Relaxed structures from a DFT study of one triplet O2 molecule in amorphous SiO2

They can include metastable forms, forms that only their symmetry keeps from distorting, and reference structures, such as a clean host or a free molecule. Many lattices were held, and may come from another functional. Learned potentials proposed many of the starting structures, and made any amorphous part.

A cell of the film with one added O2 (74 O and 36 Si atoms, net moment 2 μB), relaxed in r2SCAN+rVV10:
110
Lattice="11.3752 -0.1831 0.0838 -0.1831 11.777 0.3769 0.0838 0.3769 11.9592" pbc="T T T"
O 2.441 0.182 0.272
Si 6.568 1.871 0.267
Si 2.954 10.506 0.486
Si 1.823 1.618 0.701
O 10.868 10.85 0.675
O 5.271 1.68 1.216
O 7.768 2.399 1.19
Si 3.941 5.632 1.319
O 0.387 1.674 1.434
O 4.559 4.179 1.631
O 2.809 2.274 1.794
Si 9.659 5.679 1.754
O 5.015 6.672 1.906
O 3.508 9.986 1.893
O 2.484 5.831 1.974
O 9.092 9.68 2.012
Si 4.335 2.659 2.109
O 11.228 5.509 2.119
Si 10.57 10.304 2.179
O 8.812 4.453 2.38
O 9.114 7.044 2.369
O 6.845 8.421 2.464
Si 8.333 2.931 2.597
O 0.24 9.347 2.568
Si 8.431 8.426 2.757
Si 10.987 1.264 2.91
O 9.557 1.963 2.934
Si 1.189 5.857 2.933
Si 5.668 7.504 3.096
O 10.613 11.434 3.347
Si 3.732 9.782 3.459
O 4.663 2.54 3.693
O 7.252 2.814 3.799
O 1.161 7.239 3.781
O 4.542 8.425 3.774
O 1.307 4.607 3.963
Si 0.924 8.831 3.95
O 4.618 11.018 4.007
O 0.418 2.092 4.075
O 2.306 9.641 4.195
O 6.286 6.556 4.251
O 8.751 8.637 4.317
Si 5.95 2.377 4.673
Si 0.415 3.55 4.794
O 10.283 3.974 4.999
O 7.088 10.498 5.052
O 5.994 0.866 5.243
O 0.006 9.155 5.22
O 8.596 6.02 5.344
Si 5.603 11.088 5.292
Si 7.108 6.619 5.644
Si 8.039 9.317 5.585
O 5.864 3.271 6.019
Si 9.433 4.836 6.067
O 0.991 3.35 6.287
O 7.175 8.117 6.259
O 4.969 10.131 6.432
O 9.201 9.835 6.567
Si 10.754 9.393 6.722
O 8.34 3.876 6.783
O 6.41 5.696 6.764
Si 6.754 4.134 7.053
O 10.453 5.489 7.131
O 2.708 11.079 7.15
O 0.113 10.849 7.287
O 2.968 8.458 7.382
Si 3.752 9.89 7.449
Si 0.668 2.585 7.656
O 10.858 8.106 7.685
O 1.572 1.261 7.785
O 10.476 1.905 7.864
Si 1.409 11.44 8.04
O 1.334 6.471 8.053
Si 11.101 6.575 8.131
O 6.486 3.862 8.612
Si 2.523 7.438 8.582
O 4.702 1.352 8.65
O 0.95 3.56 8.918
O 4.311 9.983 8.941
O 3.856 6.7 9.129
Si 9.973 1.267 9.269
O 8.389 0.951 9.354
O 1.613 10.76 9.495
O 4.104 1.867 9.587
O 10.358 6.46 9.561
O 1.839 8.188 9.854
O 10.58 11.661 9.962
Si 6.89 4.484 10.056
O 6.485 10.693 10.111
O 8.502 4.706 10.194
O 6.13 5.904 10.268
Si 5.079 9.944 10.335
Si 0.403 3.388 10.442
Si 4.805 6.821 10.449
O 10.479 2.219 10.484
Si 1.255 9.534 10.489
Si 9.843 5.473 10.726
O 5.231 8.373 10.737
Si 7.526 11.69 10.808
O 11.021 9.298 10.851
O 6.374 3.382 11.114
O 11.14 4.563 11.093
Si 10.286 10.696 11.237
O 1.657 2.876 11.324
O 8.68 10.704 11.388
O 4.282 10.847 11.417
O 7.02 0.816 11.577
O 3.931 6.264 11.692
O 1.964 9.801 11.911
O 9.495 6.199 12.119

A cell of the film with one added O2 (74 O and 36 Si atoms, net moment 2 μB), relaxed in r2SCAN+rVV10:
110
Lattice="11.3752 -0.1831 0.0838 -0.1831 11.777 0.3769 0.0838 0.3769 11.9592" pbc="T T T"
O 2.441 0.187 0.28
Si 6.563 1.871 0.269
Si 2.952 10.509 0.495
Si 1.82 1.623 0.703
O 10.882 10.85 0.67
O 5.27 1.676 1.224
O 7.757 2.43 1.181
Si 3.943 5.63 1.329
O 0.383 1.677 1.435
O 4.568 4.177 1.632
O 2.806 2.283 1.794
Si 9.663 5.669 1.756
O 5.015 6.671 1.914
O 3.506 9.989 1.903
O 2.489 5.823 1.991
O 9.115 9.666 1.996
Si 4.333 2.659 2.112
O 11.235 5.492 2.098
Si 10.587 10.297 2.172
O 8.819 4.452 2.402
O 9.14 7.039 2.38
O 6.864 8.414 2.424
Si 8.327 2.931 2.597
O 0.263 9.348 2.567
Si 8.445 8.421 2.745
Si 10.977 1.256 2.905
O 9.543 1.946 2.921
Si 1.183 5.841 2.932
Si 5.693 7.509 3.084
O 10.614 11.425 3.341
Si 3.74 9.779 3.466
O 4.654 2.543 3.698
O 7.245 2.807 3.797
O 1.135 7.219 3.785
O 4.585 8.442 3.773
O 1.288 4.584 3.955
Si 0.927 8.815 3.953
O 4.602 11.03 4.018
O 0.4 2.075 4.079
O 6.337 6.571 4.232
O 2.321 9.601 4.207
O 8.742 8.648 4.306
Si 5.944 2.379 4.675
Si 0.4 3.532 4.796
O 10.273 3.96 5.008
O 7.08 10.508 5.047
O 0.007 9.152 5.218
O 5.986 0.872 5.254
O 3.618 5.894 5.293
Si 5.595 11.093 5.297
O 8.621 6.032 5.361
Si 7.131 6.632 5.641
Si 8.038 9.331 5.577
O 5.859 3.285 6.012
Si 9.436 4.831 6.079
O 0.985 3.332 6.285
O 3.399 5.231 6.299
O 7.184 8.129 6.26
O 4.968 10.129 6.434
O 9.204 9.852 6.552
Si 10.751 9.39 6.719
O 8.333 3.879 6.788
O 6.418 5.71 6.753
Si 6.747 4.146 7.049
O 10.462 5.467 7.147
O 2.708 11.077 7.156
O 0.117 10.837 7.293
O 2.97 8.455 7.397
Si 3.754 9.89 7.456
Si 0.664 2.577 7.659
O 10.833 8.097 7.676
O 1.568 1.255 7.797
O 10.471 1.899 7.868
Si 1.409 11.434 8.049
O 1.321 6.481 8.072
Si 11.087 6.573 8.141
O 6.465 3.873 8.605
Si 2.521 7.435 8.596
O 0.945 3.559 8.917
O 4.318 9.998 8.945
O 3.853 6.691 9.138
Si 9.972 1.26 9.273
O 8.387 0.948 9.367
O 1.613 10.753 9.502
O 10.335 6.462 9.567
O 1.848 8.186 9.873
O 10.577 11.652 9.959
Si 6.874 4.476 10.056
O 6.485 10.693 10.129
O 8.487 4.693 10.195
O 6.123 5.899 10.283
Si 5.076 9.947 10.344
Si 0.4 3.387 10.441
O 10.483 2.209 10.488
Si 4.799 6.819 10.459
Si 1.257 9.531 10.501
Si 9.826 5.465 10.727
O 5.222 8.373 10.741
Si 7.529 11.687 10.824
O 11.023 9.291 10.857
O 6.352 3.361 11.099
O 11.129 4.56 11.087
Si 10.289 10.691 11.238
O 1.656 2.879 11.324
O 8.685 10.699 11.396
O 4.277 10.852 11.424
O 7.031 0.811 11.6
O 3.925 6.266 11.703
O 1.962 9.803 11.923
O 9.476 6.183 12.125

A cell of the film with one added O2 (74 O and 36 Si atoms, net moment 2 μB), relaxed in r2SCAN+rVV10:
110
Lattice="11.3752 -0.1831 0.0838 -0.1831 11.777 0.3769 0.0838 0.3769 11.9592" pbc="T T T"
O 2.432 0.164 0.313
Si 6.57 1.882 0.272
Si 2.943 10.49 0.499
Si 1.818 1.61 0.707
O 10.89 10.847 0.675
O 5.273 1.692 1.222
O 7.767 2.429 1.186
Si 3.939 5.645 1.316
O 0.381 1.686 1.438
O 4.563 4.193 1.621
O 2.807 2.291 1.782
Si 9.676 5.683 1.764
O 5.024 6.69 1.877
O 3.508 9.95 1.895
O 2.497 5.844 2
O 9.112 9.675 1.998
Si 4.332 2.675 2.104
O 11.243 5.516 2.132
Si 10.586 10.303 2.18
O 8.832 4.457 2.392
O 9.125 7.045 2.381
O 6.858 8.426 2.463
Si 8.334 2.94 2.6
O 0.256 9.352 2.584
Si 8.445 8.432 2.754
Si 10.98 1.268 2.912
O 9.543 1.953 2.937
Si 1.199 5.862 2.953
Si 5.68 7.5 3.081
O 10.618 11.436 3.345
Si 3.743 9.768 3.462
O 4.653 2.564 3.69
O 7.245 2.832 3.795
O 1.164 7.241 3.806
O 4.558 8.413 3.779
O 1.314 4.607 3.978
Si 0.933 8.834 3.97
O 4.632 11.011 3.988
O 0.411 2.096 4.077
O 6.297 6.53 4.219
O 2.321 9.636 4.211
O 8.771 8.665 4.309
Si 5.942 2.396 4.668
Si 0.411 3.552 4.8
O 10.281 3.981 4.995
O 7.101 10.526 5.054
O 5.984 0.882 5.227
O 0.016 9.158 5.241
O 8.602 6.036 5.34
Si 5.608 11.101 5.28
Si 7.104 6.622 5.62
Si 8.04 9.329 5.574
O 5.86 3.284 6.017
Si 9.432 4.846 6.062
O 7.145 8.13 6.204
O 0.979 3.344 6.295
O 4.965 10.154 6.421
O 9.194 9.819 6.58
Si 10.75 9.386 6.74
O 8.336 3.89 6.776
O 6.408 5.711 6.751
Si 6.751 4.15 7.048
O 10.455 5.492 7.126
O 2.7 11.094 7.157
O 0.106 10.846 7.304
O 2.983 8.476 7.384
Si 3.756 9.914 7.447
Si 0.651 2.584 7.665
O 10.853 8.1 7.706
O 1.558 1.264 7.811
O 10.46 1.895 7.863
O 1.353 6.476 8.017
Si 11.118 6.564 8.129
Si 1.402 11.443 8.055
O 6.486 3.883 8.608
Si 2.529 7.443 8.568
O 0.914 3.568 8.926
O 4.327 10.023 8.934
O 7.892 8.12 8.997
O 3.855 6.697 9.119
Si 9.96 1.251 9.266
O 8.376 0.938 9.355
O 1.612 10.755 9.505
O 10.419 6.413 9.575
O 1.835 8.182 9.842
O 10.573 11.647 9.955
Si 6.883 4.492 10.06
O 8.493 4.73 10.204
O 8.17 8.1 10.189
O 6.484 10.686 10.15
O 6.107 5.902 10.289
Si 5.065 9.955 10.344
O 10.462 2.196 10.487
Si 0.386 3.365 10.453
Si 4.783 6.822 10.451
Si 1.252 9.523 10.49
Si 9.853 5.46 10.744
O 5.194 8.379 10.736
Si 7.526 11.691 10.831
O 11.018 9.291 10.855
O 6.37 3.374 11.102
O 11.122 4.522 11.142
Si 10.292 10.695 11.243
O 1.652 2.836 11.308
O 8.69 10.72 11.411
O 4.263 10.86 11.419
O 7.029 0.821 11.6
O 3.898 6.271 11.69
O 1.961 9.783 11.914
O 9.515 6.205 12.13

A cell of the film with one added O2 (74 O and 36 Si atoms, net moment 2 μB), relaxed in r2SCAN+rVV10:
110
Lattice="11.3752 -0.1831 0.0838 -0.1831 11.777 0.3769 0.0838 0.3769 11.9592" pbc="T T T"
O 2.46 0.187 0.257
Si 6.57 1.866 0.286
Si 2.951 10.5 0.467
Si 1.853 1.618 0.713
O 10.853 10.83 0.685
O 5.283 1.682 1.248
O 7.769 2.435 1.183
Si 3.925 5.64 1.297
O 0.408 1.658 1.423
O 4.528 4.175 1.581
O 2.819 2.241 1.841
Si 9.652 5.698 1.752
O 5.016 6.657 1.893
O 3.493 9.951 1.868
O 2.473 5.838 1.965
Si 4.338 2.671 2.119
O 11.215 5.515 2.133
O 9.047 9.723 2.05
Si 10.541 10.315 2.196
O 9.113 7.081 2.331
O 8.786 4.492 2.393
O 6.821 8.42 2.487
Si 8.342 2.956 2.59
O 0.195 9.343 2.582
Si 8.41 8.439 2.764
Si 11.003 1.28 2.9
O 9.593 2.013 2.884
Si 1.185 5.862 2.936
Si 5.646 7.486 3.096
Si 3.712 9.758 3.435
O 10.605 11.453 3.354
O 4.678 2.607 3.701
O 7.277 2.798 3.802
O 1.159 7.244 3.782
O 4.498 8.389 3.764
O 1.312 4.615 3.971
Si 0.905 8.833 3.953
O 4.623 10.983 3.958
O 0.431 2.102 4.071
O 6.256 6.532 4.249
O 2.285 9.653 4.177
O 8.74 8.608 4.327
Si 5.964 2.374 4.666
Si 0.419 3.555 4.801
O 10.286 3.978 4.995
O 7.079 10.472 5.053
O 5.958 0.848 5.185
O -0.002 9.148 5.234
O 8.573 6.004 5.325
Si 5.588 11.064 5.255
O 9.16 0.955 5.581
Si 7.084 6.593 5.638
Si 8.02 9.285 5.592
O 5.906 3.227 6.037
Si 9.437 4.847 6.058
O 0.982 3.354 6.301
O 7.142 8.091 6.256
O 4.938 10.12 6.393
O 8.43 0.757 6.542
O 9.179 9.781 6.588
Si 10.747 9.393 6.733
O 8.367 3.888 6.806
O 6.399 5.667 6.762
Si 6.774 4.115 7.065
O 10.463 5.532 7.094
O 2.683 11.074 7.124
O 0.079 10.884 7.265
O 2.96 8.459 7.388
Si 3.737 9.895 7.432
Si 0.69 2.601 7.684
O 10.899 8.13 7.721
O 1.575 1.262 7.792
O 10.497 1.95 7.942
Si 1.39 11.442 8.021
O 1.338 6.46 8.06
Si 11.109 6.583 8.131
O 6.499 3.843 8.621
Si 2.528 7.429 8.584
O 1.009 3.569 8.944
O 4.325 10.022 8.911
O 3.871 6.696 9.112
Si 10.006 1.289 9.339
O 8.418 1.003 9.451
O 10.34 6.441 9.544
O 1.592 10.731 9.46
O 1.85 8.172 9.864
O 10.578 11.654 9.982
Si 6.892 4.462 10.069
O 6.487 10.736 10.103
O 8.506 4.676 10.218
O 6.132 5.886 10.278
Si 5.089 9.96 10.308
Si 4.818 6.826 10.433
Si 0.463 3.41 10.47
Si 1.244 9.521 10.474
O 10.564 2.21 10.552
Si 9.849 5.461 10.726
O 5.255 8.383 10.69
O 11.012 9.28 10.845
Si 7.533 11.697 10.845
O 6.359 3.35 11.109
O 11.169 4.582 11.09
Si 10.279 10.675 11.245
O 1.723 2.925 11.361
O 8.673 10.675 11.393
O 4.278 10.84 11.398
O 7.024 0.792 11.637
O 3.922 6.301 11.675
O 1.946 9.814 11.892
O 9.502 6.195 12.114

A cell of the film with one added O2 (74 O and 36 Si atoms, net moment 2 μB), relaxed in r2SCAN+rVV10:
110
Lattice="11.3752 -0.1831 0.0838 -0.1831 11.777 0.3769 0.0838 0.3769 11.9592" pbc="T T T"
O 2.393 0.166 0.324
Si 6.487 1.865 0.255
Si 2.903 10.49 0.522
Si 1.763 1.609 0.713
O 10.865 10.838 0.68
O 5.17 1.635 1.168
O 7.604 2.527 1.191
Si 3.914 5.626 1.314
O 0.327 1.672 1.443
O 4.537 4.161 1.546
O 2.742 2.309 1.788
Si 9.662 5.65 1.78
O 5.029 6.635 1.879
O 3.464 9.956 1.921
O 2.495 5.822 2.045
O 9.13 9.611 1.992
Si 4.285 2.66 2.062
O 11.242 5.474 2.09
Si 10.585 10.277 2.184
O 8.838 4.423 2.425
O 6.869 8.375 2.417
O 9.15 7.003 2.451
Si 8.262 2.932 2.596
O 0.283 9.355 2.592
O 9.415 1.851 2.825
Si 8.444 8.394 2.765
Si 10.882 1.242 2.888
Si 1.167 5.829 2.955
Si 5.691 7.468 3.061
O 10.583 11.407 3.35
Si 3.734 9.73 3.475
O 4.659 2.583 3.634
O 7.234 2.827 3.842
O 1.091 7.201 3.814
O 4.575 8.386 3.753
O 1.26 4.573 3.981
Si 0.918 8.801 3.985
O 4.626 10.973 3.998
O 0.222 2.121 4.071
O 2.39 0.524 4.215
O 6.314 6.531 4.222
O 8.707 8.676 4.322
O 2.336 9.536 4.251
Si 5.899 2.402 4.665
Si 0.315 3.558 4.804
O 10.21 4.031 5
O 2.712 1.349 5.058
O 7.075 10.559 5.107
O 5.902 0.891 5.237
O -0.01 9.156 5.241
Si 5.568 11.101 5.309
O 8.582 6.095 5.422
Si 7.068 6.65 5.649
Si 8.001 9.343 5.598
O 5.783 3.301 6.005
Si 9.377 4.863 6.102
O 7.092 8.157 6.24
O 0.889 3.323 6.293
O 4.917 10.152 6.444
O 9.172 9.815 6.591
Si 10.723 9.367 6.746
O 8.262 3.897 6.768
O 6.342 5.728 6.75
Si 6.678 4.164 7.037
O 10.409 5.444 7.193
O 2.661 11.065 7.219
O 0.078 10.814 7.334
O 2.934 8.45 7.398
Si 3.717 9.884 7.477
Si 0.585 2.567 7.67
O 10.809 8.07 7.696
O 1.498 1.251 7.821
O 10.397 1.877 7.877
O 1.293 6.459 8.082
Si 1.357 11.428 8.098
Si 11.058 6.55 8.171
O 6.414 3.894 8.594
Si 2.483 7.43 8.596
O 0.856 3.554 8.927
O 4.291 9.974 8.962
O 3.82 6.694 9.136
Si 9.909 1.234 9.284
O 8.328 0.919 9.38
O 10.314 6.444 9.602
O 1.569 10.765 9.557
O 1.806 8.186 9.868
O 10.526 11.633 9.971
Si 6.818 4.469 10.056
O 8.429 4.7 10.221
O 6.441 10.679 10.172
O 6.06 5.882 10.318
Si 5.031 9.935 10.371
O 10.41 2.187 10.5
Si 0.329 3.361 10.456
Si 4.745 6.817 10.47
Si 1.216 9.517 10.526
Si 9.777 5.454 10.758
O 5.181 8.364 10.767
O 10.982 9.273 10.878
Si 7.492 11.668 10.857
O 6.286 3.312 11.046
O 11.063 4.527 11.126
O 1.593 2.838 11.316
Si 10.253 10.677 11.258
O 8.651 10.684 11.425
O 4.223 10.844 11.441
O 7.026 0.801 11.645
O 3.835 6.291 11.7
O 1.922 9.774 11.95
O 9.443 6.184 12.155

A cell of the film with one added O2 (74 O and 36 Si atoms, net moment 2 μB), relaxed in r2SCAN+rVV10:
110
Lattice="11.3752 -0.1831 0.0838 -0.1831 11.777 0.3769 0.0838 0.3769 11.9592" pbc="T T T"
O 2.516 0.179 0.22
Si 6.627 1.846 0.277
Si 3.003 10.489 0.448
Si 1.913 1.605 0.698
O 10.892 10.811 0.678
O 5.342 1.663 1.242
O 7.827 2.417 1.172
Si 3.968 5.622 1.281
O 0.47 1.633 1.409
O 4.568 4.154 1.552
Si 9.692 5.694 1.735
O 2.878 2.209 1.838
O 2.511 5.815 1.943
O 5.057 6.633 1.892
O 3.534 9.951 1.856
O 9.072 9.728 2.05
Si 4.394 2.654 2.106
O 11.252 5.504 2.126
Si 10.571 10.309 2.191
O 9.156 7.084 2.301
O 8.814 4.497 2.376
O 6.856 8.404 2.486
Si 8.397 2.952 2.575
O 0.222 9.334 2.578
Si 8.446 8.432 2.754
Si 11.061 1.275 2.886
O 9.667 2.035 2.861
Si 1.228 5.851 2.92
Si 5.679 7.47 3.093
O 10.638 11.452 3.345
Si 3.751 9.75 3.422
O 4.742 2.606 3.688
O 4.525 8.374 3.749
O 7.342 2.775 3.793
O 1.211 7.238 3.759
Si 0.945 8.824 3.94
O 4.671 10.968 3.947
O 1.357 4.61 3.961
O 0.49 2.093 4.059
O 2.321 9.653 4.16
O 6.282 6.52 4.252
O 8.784 8.588 4.318
Si 6.024 2.361 4.654
Si 0.468 3.545 4.79
O 10.333 3.963 4.984
O 7.129 10.458 5.043
O 6.005 0.834 5.172
O 0.044 9.124 5.227
Si 5.638 11.05 5.244
O 8.608 5.983 5.302
O 9.272 0.914 5.56
Si 7.124 6.578 5.632
Si 8.068 9.268 5.584
O 5.971 3.214 6.024
Si 9.486 4.84 6.042
O 1.03 3.344 6.291
O 7.19 8.075 6.25
O 4.988 10.104 6.381
O 8.495 0.795 6.497
O 9.226 9.765 6.579
Si 10.796 9.384 6.724
O 8.427 3.884 6.809
O 6.45 5.652 6.763
Si 6.832 4.101 7.06
O 10.515 5.546 7.061
O 2.732 11.058 7.105
O 0.125 10.883 7.242
O 3.011 8.444 7.377
Si 3.786 9.881 7.419
Si 0.746 2.588 7.675
O 10.959 8.133 7.725
O 1.631 1.249 7.779
O 10.554 1.937 7.938
O 1.387 6.448 8.048
Si 1.44 11.43 8.003
Si 11.159 6.579 8.116
O 6.55 3.82 8.613
Si 2.58 7.414 8.572
O 1.069 3.555 8.935
O 4.372 10.013 8.898
O 3.923 6.678 9.097
Si 10.065 1.275 9.336
O 8.476 0.991 9.447
O 1.638 10.71 9.437
O 10.382 6.424 9.523
O 1.905 8.155 9.854
O 10.633 11.638 9.976
Si 6.943 4.44 10.06
O 6.538 10.727 10.082
O 8.557 4.655 10.208
O 6.181 5.864 10.268
Si 5.144 9.945 10.29
Si 4.871 6.811 10.417
O 10.629 2.195 10.548
Si 0.523 3.401 10.461
Si 1.295 9.505 10.458
Si 9.898 5.446 10.709
O 5.316 8.367 10.665
O 11.064 9.261 10.834
Si 7.588 11.68 10.832
O 6.412 3.327 11.101
O 11.222 4.573 11.074
Si 10.329 10.655 11.234
O 1.783 2.929 11.358
O 8.722 10.649 11.374
O 4.337 10.818 11.387
O 7.082 0.771 11.63
O 3.973 6.297 11.662
O 1.997 9.804 11.874
O 9.551 6.184 12.096

A cell of the film with one added O2 (74 O and 36 Si atoms, net moment 2 μB), relaxed in r2SCAN+rVV10:
110
Lattice="11.7281 0.0129 -0.0083 0.0129 11.4017 0.174 -0.0083 0.174 11.5722" pbc="T T T"
Si 3.388 1.834 0.234
Si 11.457 8.784 0.225
O 2.451 0.527 0.277
Si 2.345 10.315 0.257
O 3.633 5.282 0.405
Si 5.239 5.383 0.517
O 0.779 9.962 0.513
O 8.775 6.439 0.843
O 7.831 11.147 0.94
O 11.36 3.281 1.027
O 3.207 9.474 1.355
O 10.849 8.032 1.537
O 5.842 9.436 1.544
O 3.833 2.455 1.673
Si 9.353 7.491 1.932
Si 7.326 9.97 1.93
O 8.35 8.742 2.04
O 5.473 5.636 2.102
Si 4.463 9.847 2.304
Si 0.066 3.672 2.533
O 4.376 11.431 2.484
Si 4.502 1.522 2.82
O 1.601 3.26 2.779
O 11.643 5.274 2.889
O 6.085 1.775 3.054
O 8.705 1.37 3.331
O 9.474 6.685 3.333
O 7.169 10.671 3.384
O 10.815 2.856 3.484
Si 4.916 5.555 3.634
Si 7.238 0.8 3.686
O 1.054 11.301 3.723
O 3.826 4.378 3.794
O 4.445 9.296 3.808
Si 2.699 3.237 3.973
Si 10.804 6.058 4.034
O 3.554 1.847 4.095
Si 9.418 2.56 4.177
O 8.323 3.766 4.185
O 4.156 6.841 4.242
O 6.254 5.4 4.522
O 11.499 7.317 4.804
O 0.784 11.39 4.914
Si 4.102 8.265 4.989
O 10.493 4.989 5.229
O 7.031 0.797 5.281
O 1.816 3.36 5.318
Si 7.306 4.451 5.255
O 2.626 8.64 5.554
O 9.738 2.111 5.691
O 6.432 3.298 5.98
O 9.595 8.832 5.978
Si 10.916 7.912 6.208
O 5.105 8.348 6.266
O 8.172 5.268 6.362
Si 6.668 1.791 6.495
Si 9.766 5.279 6.667
Si 2.064 3.692 6.865
O 2.251 5.303 6.937
O 9.353 11.146 6.901
Si 9.374 1.301 7.04
O 0.396 8.679 6.951
Si 2.004 8.819 7.038
O 5.325 1.235 7.148
O 10.33 6.711 7.134
O 7.19 9.576 7.143
Si 8.807 9.663 7.126
O 3.394 2.987 7.396
O 7.906 1.779 7.542
Si 5.803 8.871 7.634
O 2.376 10.227 7.742
O 0.847 3.225 7.803
O 10.115 4.199 7.8
O 2.697 7.671 7.983
O 10.5 1.634 8.14
Si 4.371 2.009 8.19
Si 2.229 6.163 8.297
Si 11.114 3.101 8.442
O 4.863 9.907 8.476
O 9.301 9.143 8.585
O 6.135 7.64 8.658
O 0.706 6.241 8.835
O 3.549 0.803 8.892
Si 3.448 10.59 8.916
O 5.315 2.938 9.144
O 3.078 5.382 9.439
O 11.189 3.268 10.038
O 7.888 6.114 9.985
O 8.479 11.205 10.042
Si 6.818 7.341 10.101
Si 8.87 9.625 10.062
Si 0.261 6.415 10.371
O 2.886 10.079 10.353
O 10.427 6.174 10.45
O 7.612 8.706 10.561
O 7.315 2.036 10.711
Si 5.879 2.747 10.659
O 2.682 3.199 10.949
Si 2.621 4.821 10.906
O 0.56 7.909 10.891
O 10.138 9.496 11.035
Si 8.323 0.846 11.113
Si 9.023 5.741 11.078
O 4.85 1.629 11.238
O 1.139 5.367 11.242
O 5.763 6.835 11.23
Si 10.335 3.096 11.404
O 9.101 4.165 11.416
O 9.714 1.598 11.501
O 5.87 4.166 11.476

A cell of the film with one added O2 (74 O and 36 Si atoms, net moment 2 μB), relaxed in r2SCAN+rVV10:
110
Lattice="11.7281 0.0129 -0.0083 0.0129 11.4017 0.174 -0.0083 0.174 11.5722" pbc="T T T"
Si 3.392 1.832 0.229
Si 11.464 8.78 0.217
O 2.457 0.523 0.269
Si 2.352 10.31 0.251
O 3.639 5.28 0.404
Si 5.244 5.383 0.517
O 0.787 9.955 0.515
O 8.773 6.436 0.841
O 7.841 11.149 0.939
O 11.368 3.285 1.019
O 3.217 9.468 1.347
O 10.856 8.015 1.522
O 5.853 9.437 1.538
O 3.83 2.447 1.67
Si 9.358 7.488 1.926
Si 7.337 9.972 1.928
O 8.361 8.744 2.034
O 5.476 5.638 2.103
Si 4.472 9.84 2.298
Si 0.069 3.676 2.526
O 4.375 11.422 2.486
Si 4.497 1.514 2.819
O 1.602 3.263 2.777
O 11.647 5.279 2.883
O 6.078 1.772 3.055
O 8.697 1.385 3.319
O 9.478 6.687 3.33
O 10.805 10.476 3.423
O 7.177 10.672 3.382
O 10.811 2.863 3.472
Si 4.917 5.551 3.635
Si 7.237 0.803 3.682
O 3.837 4.364 3.79
O 4.458 9.279 3.798
O 0.104 10.917 3.921
Si 2.7 3.233 3.971
Si 10.809 6.061 4.029
O 3.544 1.837 4.091
Si 9.416 2.568 4.168
O 8.326 3.777 4.183
O 4.148 6.829 4.246
O 6.255 5.405 4.525
O 11.505 7.32 4.798
Si 4.107 8.258 4.986
O 10.499 4.992 5.224
O 7.036 0.8 5.278
O 1.82 3.364 5.317
Si 7.309 4.458 5.256
O 2.633 8.641 5.551
O 9.74 2.11 5.679
O 6.44 3.302 5.98
O 9.597 8.829 5.974
Si 10.921 7.914 6.204
O 5.111 8.342 6.263
O 8.178 5.276 6.36
Si 6.676 1.794 6.493
Si 9.772 5.282 6.663
Si 2.073 3.696 6.863
O 2.264 5.307 6.935
O 0.4 8.685 6.943
O 9.358 11.146 6.891
Si 9.381 1.301 7.03
Si 2.009 8.822 7.034
O 5.333 1.238 7.147
O 10.341 6.712 7.131
O 7.194 9.575 7.139
Si 8.811 9.663 7.122
O 3.401 2.987 7.395
O 7.915 1.78 7.539
Si 5.807 8.869 7.629
O 2.381 10.231 7.736
O 0.855 3.232 7.802
O 10.119 4.199 7.794
O 2.697 7.675 7.983
O 10.511 1.635 8.127
Si 4.379 2.011 8.19
Si 2.236 6.165 8.295
Si 11.12 3.102 8.435
O 4.867 9.906 8.47
O 9.307 9.146 8.581
O 6.139 7.64 8.656
O 0.711 6.236 8.83
O 3.557 0.803 8.89
Si 3.453 10.59 8.91
O 5.321 2.939 9.145
O 3.086 5.387 9.438
O 11.192 3.267 10.031
O 7.894 6.114 9.98
O 8.484 11.207 10.04
Si 6.824 7.341 10.098
Si 8.876 9.627 10.059
O 2.889 10.076 10.346
Si 0.266 6.414 10.366
O 10.433 6.176 10.451
O 7.619 8.706 10.557
O 7.321 2.037 10.71
Si 5.886 2.747 10.659
O 2.688 3.199 10.944
Si 2.627 4.821 10.903
O 0.568 7.911 10.876
O 10.145 9.499 11.031
Si 8.331 0.848 11.111
Si 9.027 5.74 11.075
O 4.857 1.628 11.237
O 1.145 5.368 11.238
O 5.77 6.835 11.229
Si 10.341 3.097 11.398
O 9.106 4.164 11.411
O 9.723 1.599 11.498
O 5.876 4.165 11.478
